Relaxed structures: I-4m2 KGa3(110) on F-43m InP(111)B

1 cell of KGa3(110) on 4 of InP(111)B, with [1-10] along [10-1]; the film is strained by −1.7% and −4.8% in the plane and +3.1% along its normal. The learned potential PET-MAD placed the film on the substrate, for up to three pairs of terminations. DFT then relaxed up to 6 Å on each side of the interface, with the rest of the substrate held and the rest of the film rigid, and the same atoms of each slab alone.

The interface (54 Ga, 28 In, 18 K and 28 P atoms), relaxed in r2SCAN+rVV10:
128
Lattice="8.3241 0 0 -4.162 7.2089 0 0 0 64" pbc="T T F"
In -2.222 5.916 7.349
In 2.248 5.921 7.348
In 4.173 2.575 7.35
P 0.015 0.289 7.466
P -1.818 3.456 7.465
P 1.844 3.461 7.462
P 0.013 7.205 7.534
In 0.009 0.018 10.053
In -2.058 3.595 10.054
In 2.071 3.595 10.051
In 0.01 7.208 10.144
P 2.083 1.206 10.942
P 6.259 1.204 10.942
P 0.007 4.796 10.942
P 4.169 4.805 10.923
In 2.081 1.202 13.482
In 6.243 1.202 13.482
In 0 4.806 13.482
In 4.162 4.806 13.482
P 0 2.403 14.332
P 4.162 2.403 14.332
P -2.081 6.007 14.332
P 2.081 6.007 14.332
In 0 2.403 16.88
In 4.162 2.403 16.88
In -2.081 6.007 16.88
In 2.081 6.007 16.88
P 0 0 17.73
P 4.162 0 17.73
P -2.081 3.604 17.73
P 2.081 3.604 17.73
In 0 0 20.279
In 4.162 0 20.279
In -2.081 3.604 20.279
In 2.081 3.604 20.279
P 2.081 1.202 21.128
P 6.243 1.202 21.128
P 0 4.806 21.128
P 4.162 4.806 21.128
In 2.081 1.202 23.677
In 6.243 1.202 23.677
In 0 4.806 23.677
In 4.162 4.806 23.677
P 4.168 2.404 24.488
P -2.083 6 24.478
P 2.071 6.015 24.536
P 0.002 2.396 24.57
In 4.136 2.419 27.02
In -2.104 5.931 26.998
In 0.027 2.342 27.146
In 2.004 5.972 27.085
P 4.018 0.035 27.956
P 2.103 3.582 27.973
P 6.239 3.562 27.999
P 4.18 7.098 27.993
K 6.242 0.844 29.921
Ga 3.142 0.211 30.282
Ga -2.27 4.143 30.345
Ga -3.421 6.452 30.317
In 2.783 4.481 30.356
Ga 0.013 5.29 31.076
K 0.632 2.284 31.79
Ga 4.429 2.479 31.799
Ga 3.608 6.478 32.66
Ga 1.181 5.562 33.205
Ga 5.779 0.93 33.34
Ga 3.417 4.058 33.42
K 2.468 0.565 34.244
K -1.62 4.193 34.182
Ga 7.481 0.964 35.115
Ga 1.85 4.06 35.272
Ga 3.842 5.742 35.629
Ga 1.309 6.574 35.668
Ga 0.475 2.498 36.564
K 4.636 2.498 36.591
Ga -2.846 5.608 37.534
Ga -0.371 6.6 37.527
Ga 1.651 0.885 37.965
Ga -0.699 4.114 37.963
K 6.68 0.665 38.854
K 2.597 4.335 38.857
Ga 3.32 0.931 39.709
Ga 5.953 4.069 39.708
Ga -0.365 5.666 40.163
Ga -2.846 6.541 40.162
K 0.474 2.498 41.096
Ga 4.638 2.498 41.069
Ga 1.316 5.608 42.039
Ga 3.791 6.6 42.032
Ga 5.813 0.885 42.47
Ga 3.463 4.114 42.468
K 2.518 0.665 43.359
K -1.565 4.335 43.362
Ga 7.482 0.931 44.214
Ga 1.791 4.069 44.212
Ga 3.797 5.666 44.668
Ga 1.316 6.541 44.667
Ga 0.475 2.498 45.574
K 4.636 2.498 45.6
Ga -2.846 5.608 46.544
Ga -0.371 6.6 46.537
Ga 1.651 0.885 46.975
Ga -0.699 4.114 46.973
K 6.68 0.665 47.864
K 2.597 4.335 47.867
Ga 3.32 0.931 48.719
Ga 5.953 4.069 48.717
Ga -0.365 5.666 49.173
Ga -2.846 6.541 49.172
K 0.474 2.498 50.105
Ga 4.638 2.498 50.079
Ga 1.316 5.608 51.049
Ga 3.791 6.6 51.042
Ga 5.929 0.933 51.473
Ga 3.341 4.066 51.46
K 2.594 0.71 52.314
K -1.637 4.29 52.308
Ga 7.565 0.934 53.313
Ga 1.722 4.064 53.319
Ga 3.838 5.622 53.572
Ga 1.281 6.584 53.589
Ga 0.475 2.502 54.811
K 4.681 2.497 54.933
Ga -2.807 5.516 55.453
Ga -0.394 6.741 55.499
Ga -0.694 4.343 55.83
Ga 1.64 0.689 55.877
K 2.519 5.878 56.842

The strained slab of I-4m2 KGa3(110) alone (54 Ga and 18 K atoms), relaxed in r2SCAN+rVV10:
72
Lattice="8.3241 0 0 -4.162 7.2089 0 0 0 40.32" pbc="T T F"
K 2.46 6.175 6.525
Ga 3.332 0.63 7.726
Ga 5.798 4.267 7.733
Ga -0.387 5.441 7.865
Ga -2.963 6.665 7.853
K 0.427 2.455 8.587
Ga 4.574 2.439 8.746
Ga 1.232 5.594 9.842
Ga 3.765 6.509 9.843
Ga 5.827 0.894 10.187
Ga 3.336 4.003 10.183
K 2.44 0.639 11.155
K -1.603 4.251 11.155
Ga 7.39 0.906 12.052
Ga 1.777 3.984 12.054
Ga 3.771 5.607 12.44
Ga 1.23 6.494 12.433
Ga 0.424 2.442 13.388
K 4.585 2.443 13.415
Ga -2.897 5.553 14.358
Ga -0.423 6.544 14.352
Ga 1.6 0.83 14.79
Ga -0.75 4.058 14.787
K 6.628 0.61 15.679
K 2.545 4.28 15.681
Ga 3.269 0.876 16.533
Ga 5.902 4.013 16.532
Ga -0.417 5.61 16.988
Ga -2.897 6.486 16.987
K 0.423 2.443 17.92
Ga 4.586 2.442 17.893
Ga 1.265 5.553 18.863
Ga 3.739 6.544 18.857
Ga 5.762 0.83 19.295
Ga 3.412 4.058 19.292
K 2.466 0.61 20.184
K -1.617 4.28 20.186
Ga 7.431 0.876 21.038
Ga 1.74 4.013 21.037
Ga 3.745 5.61 21.493
Ga 1.265 6.486 21.492
Ga 0.424 2.442 22.398
K 4.585 2.443 22.425
Ga -2.897 5.553 23.368
Ga -0.423 6.544 23.362
Ga 1.6 0.83 23.8
Ga -0.75 4.058 23.797
K 6.628 0.61 24.689
K 2.545 4.28 24.691
Ga 3.269 0.876 25.543
Ga 5.902 4.013 25.542
Ga -0.417 5.61 25.997
Ga -2.897 6.486 25.996
K 0.423 2.443 26.93
Ga 4.586 2.442 26.903
Ga 1.265 5.553 27.873
Ga 3.739 6.544 27.867
Ga 5.878 0.878 28.297
Ga 3.289 4.01 28.285
K 2.542 0.655 29.139
K -1.688 4.235 29.132
Ga 7.514 0.878 30.138
Ga 1.67 4.009 30.144
Ga 3.786 5.567 30.397
Ga 1.23 6.529 30.413
Ga 0.423 2.447 31.636
K 4.629 2.442 31.758
Ga -2.858 5.46 32.278
Ga -0.445 6.685 32.324
Ga 1.589 0.633 32.701
Ga -0.745 4.287 32.654
K 2.467 5.823 33.666

The interface (54 Ga, 28 In, 18 K and 28 P atoms), relaxed in r2SCAN+rVV10:
128
Lattice="8.3241 0 0 -4.162 7.2089 0 0 0 64.8" pbc="T T F"
P -2.079 6.01 6.85
In -2.077 3.839 8.418
In -3.952 7.098 8.425
In -0.203 7.091 8.425
P 6.247 1.202 9.008
In 2.088 3.614 9.309
P 2.087 1.191 9.599
P -0.014 4.817 9.599
P 4.189 4.822 9.6
In 6.242 1.203 11.788
In 2.081 1.203 12.124
In 0.002 4.806 12.124
In 4.161 4.806 12.125
P 0 2.403 12.885
P 4.162 2.403 12.885
P -2.081 6.007 12.885
P 2.081 6.007 12.885
In 0 2.403 15.433
In 4.162 2.403 15.433
In -2.081 6.007 15.433
In 2.081 6.007 15.433
P 0 0 16.283
P 4.162 0 16.283
P -2.081 3.604 16.283
P 2.081 3.604 16.283
In 0 0 18.831
In 4.162 0 18.831
In -2.081 3.604 18.831
In 2.081 3.604 18.831
P 2.081 1.202 19.681
P 6.243 1.202 19.681
P 0 4.806 19.681
P 4.162 4.806 19.681
In 2.081 1.202 22.23
In 6.243 1.202 22.23
In 0 4.806 22.23
In 4.162 4.806 22.23
P 0 2.403 23.079
P 4.162 2.403 23.079
P -2.081 6.007 23.079
P 2.081 6.007 23.079
In 4.135 2.28 25.608
In 0.081 2.366 25.616
In 2.073 6.029 25.638
In -2.098 6.06 25.65
P 6.258 3.571 26.265
P 2.142 3.602 26.428
P -0.003 0.03 26.599
P -0.008 7.136 26.65
In 5.644 3.23 28.624
In 1.993 4.103 28.941
In 0.121 0.309 29.201
In 0.239 6.5 29.221
P 4.32 4.982 29.796
P 6.109 1.181 29.993
P 1.952 1.792 30.21
K -0.572 3.646 31.323
Ga 3.148 0.047 31.522
Ga 4.521 4.181 31.998
Ga 5.11 1.732 32.193
Ga 2.525 2.713 32.333
K 2.044 6.039 32.521
Ga -2.421 5.856 33.124
Ga 6.762 1.799 34.158
Ga 0.926 2.658 34.272
Ga 0.559 0.172 34.571
Ga -1.12 4.349 34.596
K 3.92 0.385 35.312
K 3.795 4.08 35.415
Ga 7.28 0.179 36.368
Ga 0.473 4.295 36.41
Ga 0.967 1.801 36.825
Ga 6.75 2.67 36.751
Ga 1.817 5.838 37.726
K -2.346 5.839 37.752
Ga 2.658 1.74 38.696
Ga 5.132 2.731 38.689
Ga 4.805 0.245 39.125
Ga 2.993 4.226 39.127
K -0.224 0.467 40.019
K -0.303 4.005 40.016
Ga 3.133 0.2 40.869
Ga 4.662 4.272 40.871
Ga 5.138 1.798 41.325
Ga 2.658 2.673 41.324
Ga -2.345 5.838 42.231
K 1.816 5.839 42.257
Ga 6.82 1.74 43.201
Ga 0.97 2.731 43.194
Ga 0.643 0.245 43.63
Ga -1.169 4.226 43.632
K 3.938 0.467 44.524
K 3.859 4.005 44.521
Ga 7.295 0.2 45.374
Ga 0.5 4.272 45.376
Ga 0.976 1.798 45.83
Ga -1.504 2.673 45.829
Ga 1.817 5.838 46.736
K -2.346 5.839 46.762
Ga 2.658 1.74 47.706
Ga 5.132 2.731 47.699
Ga 4.805 0.245 48.135
Ga 2.993 4.226 48.137
K -0.224 0.467 49.029
K -0.303 4.005 49.026
Ga 3.133 0.2 49.879
Ga 4.662 4.272 49.88
Ga 5.138 1.798 50.335
Ga 2.658 2.673 50.334
Ga -2.345 5.838 51.241
K 1.816 5.839 51.267
Ga 6.82 1.74 52.211
Ga 0.97 2.731 52.204
Ga 0.52 0.197 52.622
Ga -1.053 4.274 52.635
K 3.867 0.422 53.47
K 3.935 4.051 53.476
Ga 7.225 0.196 54.481
Ga 0.583 4.274 54.475
Ga 1.017 1.754 54.734
Ga -1.539 2.716 54.751
Ga 1.816 5.843 55.973
K -2.302 5.838 56.095
Ga 2.697 1.647 56.615
Ga 5.11 2.872 56.661
Ga 4.81 0.474 56.992
Ga 2.982 4.029 57.039
K -0.302 2.01 58.003
